Relaxed structures from a DFT study of cyclo[CH2CHCHCHCHCH] adsorbed on Ir(211)

They can include metastable forms and reference structures, such as a clean host or a free molecule. Learned potentials proposed many of the starting structures, and made any amorphous part.

A slab (C6H7Ir72), relaxed in rev-vdW-DF2 with the first 36 atoms held:
85
Lattice="10.5678 0 0 -2.1136 10.3543 0 0 0 25" pbc="T T F"
Ir 9.511 0.863 6
Ir 7.397 2.589 6
Ir 5.284 4.314 6
Ir 3.17 6.04 6
Ir 1.057 7.766 6
Ir -1.057 9.492 6
Ir 3.523 0 6.788
Ir 1.409 1.726 6.788
Ir -0.705 3.451 6.788
Ir 7.75 5.177 6.788
Ir 5.636 6.903 6.788
Ir 3.523 8.629 6.788
Ir 5.988 0.863 7.575
Ir 3.875 2.589 7.575
Ir 1.761 4.314 7.575
Ir -0.352 6.04 7.575
Ir 8.102 7.766 7.575
Ir 5.988 9.492 7.575
Ir 0 0 8.363
Ir 8.454 1.726 8.363
Ir 6.341 3.451 8.363
Ir 4.227 5.177 8.363
Ir 2.114 6.903 8.363
Ir 0 8.629 8.363
Ir 2.466 0.863 9.151
Ir 0.352 2.589 9.151
Ir 8.806 4.314 9.151
Ir 6.693 6.04 9.151
Ir 4.579 7.766 9.151
Ir 2.466 9.492 9.151
Ir 7.045 0 9.938
Ir 4.932 1.726 9.938
Ir 2.818 3.451 9.938
Ir 0.705 5.177 9.938
Ir -1.409 6.903 9.938
Ir 7.045 8.629 9.938
Ir 9.497 0.845 10.714
Ir 7.383 2.571 10.718
Ir 5.268 4.297 10.716
Ir 3.156 6.017 10.715
Ir 1.039 7.744 10.72
Ir -1.077 9.471 10.719
Ir 3.506 8.606 11.45
Ir 1.387 1.705 11.454
Ir 9.847 3.433 11.458
Ir 7.734 5.156 11.456
Ir 5.622 6.878 11.455
Ir 1.39 10.333 11.453
Ir 5.994 0.874 12.248
Ir 3.873 2.602 12.255
Ir 1.746 4.33 12.281
Ir -0.351 6.048 12.307
Ir 8.126 7.752 12.288
Ir 5.999 9.494 12.253
Ir 8.453 1.725 13.147
Ir 4.218 5.179 13.143
Ir 2.12 6.913 13.112
Ir 0.005 8.642 13.106
Ir -2.111 10.351 13.146
Ir 6.335 3.454 13.15
Ir 2.459 0.847 13.777
Ir 0.347 2.552 13.776
Ir 8.78 4.281 13.757
Ir 6.665 6.031 13.768
Ir 4.555 7.755 13.773
Ir 2.461 9.486 13.771
Ir 4.871 1.655 14.499
Ir 2.784 3.355 14.496
Ir 6.942 8.587 14.492
Ir 4.871 10.281 14.497
Ir 0.69 5.11 14.566
Ir 9.078 6.88 14.631
H 0.694 8.309 16.173
C 0.157 7.37 16.322
C 0.943 6.147 16.429
H 8.868 4.011 16.605
H 2.016 6.261 16.608
C 0.276 4.894 16.673
C 8.652 6.16 16.666
C -1.218 7.414 16.692
H 7.588 6.177 16.913
H -1.695 8.362 16.95
C 9.379 4.888 17.043
H 0.871 4.088 17.109
H 9.295 4.766 18.145

A slab (C6H7Ir72), relaxed in rev-vdW-DF2 with the first 36 atoms held:
85
Lattice="10.5678 0 0 -2.1136 10.3543 0 0 0 25" pbc="T T F"
Ir 9.511 0.863 6
Ir 7.397 2.589 6
Ir 5.284 4.314 6
Ir 3.17 6.04 6
Ir 1.057 7.766 6
Ir -1.057 9.492 6
Ir 3.523 0 6.788
Ir 1.409 1.726 6.788
Ir -0.705 3.451 6.788
Ir 7.75 5.177 6.788
Ir 5.636 6.903 6.788
Ir 3.523 8.629 6.788
Ir 5.988 0.863 7.575
Ir 3.875 2.589 7.575
Ir 1.761 4.314 7.575
Ir -0.352 6.04 7.575
Ir 8.102 7.766 7.575
Ir 5.988 9.492 7.575
Ir 0 0 8.363
Ir 8.454 1.726 8.363
Ir 6.341 3.451 8.363
Ir 4.227 5.177 8.363
Ir 2.114 6.903 8.363
Ir 0 8.629 8.363
Ir 2.466 0.863 9.151
Ir 0.352 2.589 9.151
Ir 8.806 4.314 9.151
Ir 6.693 6.04 9.151
Ir 4.579 7.766 9.151
Ir 2.466 9.492 9.151
Ir 7.045 0 9.938
Ir 4.932 1.726 9.938
Ir 2.818 3.451 9.938
Ir 0.705 5.177 9.938
Ir -1.409 6.903 9.938
Ir 7.045 8.629 9.938
Ir 9.491 0.844 10.715
Ir 7.384 2.57 10.716
Ir 5.27 4.297 10.718
Ir 3.156 6.023 10.714
Ir 1.041 7.741 10.719
Ir -1.075 9.47 10.72
Ir 1.39 1.704 11.45
Ir 9.842 3.433 11.455
Ir 7.732 5.158 11.456
Ir 5.621 6.883 11.458
Ir 3.507 8.603 11.454
Ir 1.392 10.331 11.453
Ir 3.885 2.597 12.249
Ir 6.002 0.864 12.255
Ir 1.762 4.326 12.253
Ir -0.37 6.061 12.288
Ir 8.11 7.768 12.308
Ir 6.007 9.48 12.281
Ir 0.008 0.008 13.111
Ir 8.458 1.718 13.144
Ir 6.344 3.446 13.15
Ir 4.226 5.176 13.147
Ir 2.11 6.905 13.146
Ir 0.013 8.636 13.106
Ir 2.462 0.857 13.771
Ir 0.347 2.563 13.773
Ir 8.804 4.286 13.768
Ir 6.666 6.007 13.758
Ir 4.545 7.754 13.776
Ir 2.451 9.481 13.777
Ir 4.874 1.652 14.5
Ir 2.759 3.377 14.497
Ir 0.684 5.068 14.492
Ir 4.844 10.302 14.496
Ir 9.153 6.819 14.63
Ir 6.982 8.601 14.566
H -0.465 9.262 16.173
C -1.273 8.543 16.325
C 7.938 9.06 16.433
H 6.393 6.032 16.606
H 7.827 10.133 16.613
C 8.541 6.263 16.666
C -0.945 7.206 16.689
C 6.849 8.147 16.672
H 8.778 5.226 16.916
H 0.082 6.936 16.943
C 7.146 6.712 17.043
H 5.936 8.561 17.107
H 7.044 6.606 18.145

A slab (C6H7Ir72), relaxed in rev-vdW-DF2 with the first 36 atoms held:
85
Lattice="10.5678 0 0 -2.1136 10.3543 0 0 0 25" pbc="T T F"
Ir 9.511 0.863 6
Ir 7.397 2.589 6
Ir 5.284 4.314 6
Ir 3.17 6.04 6
Ir 1.057 7.766 6
Ir -1.057 9.492 6
Ir 3.523 0 6.788
Ir 1.409 1.726 6.788
Ir -0.705 3.451 6.788
Ir 7.75 5.177 6.788
Ir 5.636 6.903 6.788
Ir 3.523 8.629 6.788
Ir 5.988 0.863 7.575
Ir 3.875 2.589 7.575
Ir 1.761 4.314 7.575
Ir -0.352 6.04 7.575
Ir 8.102 7.766 7.575
Ir 5.988 9.492 7.575
Ir 0 0 8.363
Ir 8.454 1.726 8.363
Ir 6.341 3.451 8.363
Ir 4.227 5.177 8.363
Ir 2.114 6.903 8.363
Ir 0 8.629 8.363
Ir 2.466 0.863 9.151
Ir 0.352 2.589 9.151
Ir 8.806 4.314 9.151
Ir 6.693 6.04 9.151
Ir 4.579 7.766 9.151
Ir 2.466 9.492 9.151
Ir 7.045 0 9.938
Ir 4.932 1.726 9.938
Ir 2.818 3.451 9.938
Ir 0.705 5.177 9.938
Ir -1.409 6.903 9.938
Ir 7.045 8.629 9.938
Ir 9.497 0.844 10.72
Ir 7.381 2.568 10.726
Ir 5.268 4.297 10.717
Ir 3.156 6.024 10.72
Ir 1.046 7.753 10.72
Ir -1.07 9.475 10.721
Ir 9.846 3.43 11.449
Ir 1.397 1.7 11.454
Ir 7.733 5.154 11.45
Ir 5.613 6.886 11.453
Ir 3.496 8.613 11.476
Ir 1.399 10.325 11.481
Ir 5.978 0.859 12.292
Ir 3.901 2.579 12.273
Ir 1.774 4.316 12.257
Ir -0.345 6.05 12.252
Ir 8.102 7.776 12.252
Ir 5.977 9.518 12.276
Ir 10.555 0.005 13.15
Ir 8.451 1.733 13.14
Ir 6.356 3.457 13.13
Ir 4.235 5.168 13.146
Ir 2.111 6.9 13.137
Ir -0.002 8.624 13.142
Ir 2.422 0.859 13.763
Ir 0.33 2.575 13.773
Ir 8.8 4.307 13.771
Ir 6.688 6.019 13.775
Ir 4.597 7.716 13.755
Ir 2.433 9.468 13.894
Ir 2.722 3.411 14.488
Ir 0.641 5.105 14.501
Ir 9.101 6.831 14.501
Ir 7.022 8.532 14.495
Ir 4.853 1.727 14.567
Ir 4.895 10.257 14.558
C 2.548 9.272 16.056
H 2.236 8.236 16.243
C 3.996 9.485 16.383
H 0.615 10.204 16.433
C 6.618 0.448 16.644
C 4.284 1.341 16.612
C 5.696 1.584 16.61
H 4.566 8.627 16.749
C 1.66 10.282 16.778
H 6.087 2.565 16.892
H 3.644 2.133 17.016
H 7.573 0.574 17.16
H 1.656 10.036 17.864

A slab (C6H7Ir72), relaxed in rev-vdW-DF2 with the first 36 atoms held:
85
Lattice="10.5678 0 0 -2.1136 10.3543 0 0 0 25" pbc="T T F"
Ir 9.511 0.863 6
Ir 7.397 2.589 6
Ir 5.284 4.314 6
Ir 3.17 6.04 6
Ir 1.057 7.766 6
Ir -1.057 9.492 6
Ir 3.523 0 6.788
Ir 1.409 1.726 6.788
Ir -0.705 3.451 6.788
Ir 7.75 5.177 6.788
Ir 5.636 6.903 6.788
Ir 3.523 8.629 6.788
Ir 5.988 0.863 7.575
Ir 3.875 2.589 7.575
Ir 1.761 4.314 7.575
Ir -0.352 6.04 7.575
Ir 8.102 7.766 7.575
Ir 5.988 9.492 7.575
Ir 0 0 8.363
Ir 8.454 1.726 8.363
Ir 6.341 3.451 8.363
Ir 4.227 5.177 8.363
Ir 2.114 6.903 8.363
Ir 0 8.629 8.363
Ir 2.466 0.863 9.151
Ir 0.352 2.589 9.151
Ir 8.806 4.314 9.151
Ir 6.693 6.04 9.151
Ir 4.579 7.766 9.151
Ir 2.466 9.492 9.151
Ir 7.045 0 9.938
Ir 4.932 1.726 9.938
Ir 2.818 3.451 9.938
Ir 0.705 5.177 9.938
Ir -1.409 6.903 9.938
Ir 7.045 8.629 9.938
Ir 9.496 0.846 10.72
Ir 7.381 2.571 10.716
Ir 5.269 4.293 10.713
Ir 3.154 6.019 10.719
Ir 1.036 7.746 10.717
Ir -1.072 9.474 10.714
Ir 5.621 6.881 11.45
Ir 1.391 1.709 11.462
Ir 9.847 3.43 11.461
Ir 7.736 5.155 11.451
Ir 3.499 8.606 11.457
Ir 1.388 10.334 11.452
Ir 5.993 9.503 12.25
Ir 5.987 0.874 12.253
Ir 3.858 2.611 12.285
Ir 1.767 4.322 12.292
Ir -0.322 6.022 12.298
Ir 8.114 7.769 12.255
Ir 0.001 0.001 13.148
Ir 6.332 3.451 13.14
Ir 4.235 5.185 13.112
Ir 2.12 6.906 13.109
Ir 0.003 8.628 13.145
Ir 8.447 1.73 13.151
Ir 2.462 0.827 13.774
Ir 0.323 2.561 13.759
Ir 8.764 4.309 13.771
Ir 6.673 6.027 13.772
Ir 4.575 7.763 13.771
Ir 2.457 9.479 13.778
Ir 4.891 1.635 14.497
Ir 9.056 6.861 14.493
Ir 6.982 8.555 14.497
Ir 4.871 10.284 14.5
Ir 2.809 3.393 14.566
Ir 0.649 5.175 14.631
H 3.749 6.253 15.942
C 1.627 6.187 16.338
H 1.479 7.27 16.341
C 3.22 4.229 16.505
C 2.068 3.374 16.6
C 0.724 3.967 16.609
C 3.042 5.724 16.607
H -0.121 3.297 16.781
C 0.527 5.371 16.769
H 4.17 3.842 16.884
H 2.159 2.357 16.991
H -0.417 5.776 17.135
H 3.31 6.042 17.639

A slab (C6H7Ir72), relaxed in rev-vdW-DF2 with the first 36 atoms held:
85
Lattice="10.5678 0 0 -2.1136 10.3543 0 0 0 25" pbc="T T F"
Ir 9.511 0.863 6
Ir 7.397 2.589 6
Ir 5.284 4.314 6
Ir 3.17 6.04 6
Ir 1.057 7.766 6
Ir -1.057 9.492 6
Ir 3.523 0 6.788
Ir 1.409 1.726 6.788
Ir -0.705 3.451 6.788
Ir 7.75 5.177 6.788
Ir 5.636 6.903 6.788
Ir 3.523 8.629 6.788
Ir 5.988 0.863 7.575
Ir 3.875 2.589 7.575
Ir 1.761 4.314 7.575
Ir -0.352 6.04 7.575
Ir 8.102 7.766 7.575
Ir 5.988 9.492 7.575
Ir 0 0 8.363
Ir 8.454 1.726 8.363
Ir 6.341 3.451 8.363
Ir 4.227 5.177 8.363
Ir 2.114 6.903 8.363
Ir 0 8.629 8.363
Ir 2.466 0.863 9.151
Ir 0.352 2.589 9.151
Ir 8.806 4.314 9.151
Ir 6.693 6.04 9.151
Ir 4.579 7.766 9.151
Ir 2.466 9.492 9.151
Ir 7.045 0 9.938
Ir 4.932 1.726 9.938
Ir 2.818 3.451 9.938
Ir 0.705 5.177 9.938
Ir -1.409 6.903 9.938
Ir 7.045 8.629 9.938
Ir 9.497 0.845 10.714
Ir 7.382 2.564 10.718
Ir 5.266 4.294 10.719
Ir 3.153 6.021 10.713
Ir 1.042 7.746 10.716
Ir -1.071 9.473 10.72
Ir 5.618 6.883 11.449
Ir 1.397 1.705 11.462
Ir 9.848 3.426 11.452
Ir 7.732 5.149 11.457
Ir 3.504 8.61 11.451
Ir 1.392 10.333 11.461
Ir 8.112 7.772 12.25
Ir 5.965 0.888 12.298
Ir 3.881 2.596 12.292
Ir 1.786 4.301 12.285
Ir -0.341 6.04 12.253
Ir 5.989 9.503 12.255
Ir 0.001 0.001 13.147
Ir 8.453 1.728 13.145
Ir 6.342 3.457 13.109
Ir 4.233 5.185 13.113
Ir 2.115 6.893 13.14
Ir 0.005 8.621 13.15
Ir 2.445 0.828 13.758
Ir 0.317 2.577 13.774
Ir 8.795 4.303 13.778
Ir 6.691 6.034 13.771
Ir 4.571 7.742 13.772
Ir 2.469 9.447 13.771
Ir 0.623 5.119 14.497
Ir 9.102 6.828 14.5
Ir 6.986 8.552 14.497
Ir 4.912 10.244 14.492
Ir 4.939 1.668 14.63
Ir 2.762 3.43 14.566
H 5.381 4.913 15.947
C 5.735 2.82 16.34
H 6.826 2.888 16.346
C 3.501 3.994 16.506
C 3.737 1.496 16.606
C 2.89 2.696 16.599
C 5.003 4.114 16.611
H 3.247 0.534 16.776
C 5.152 1.579 16.768
H 2.935 4.849 16.887
H 1.876 2.584 16.989
H 5.736 0.732 17.132
H 5.26 4.438 17.644
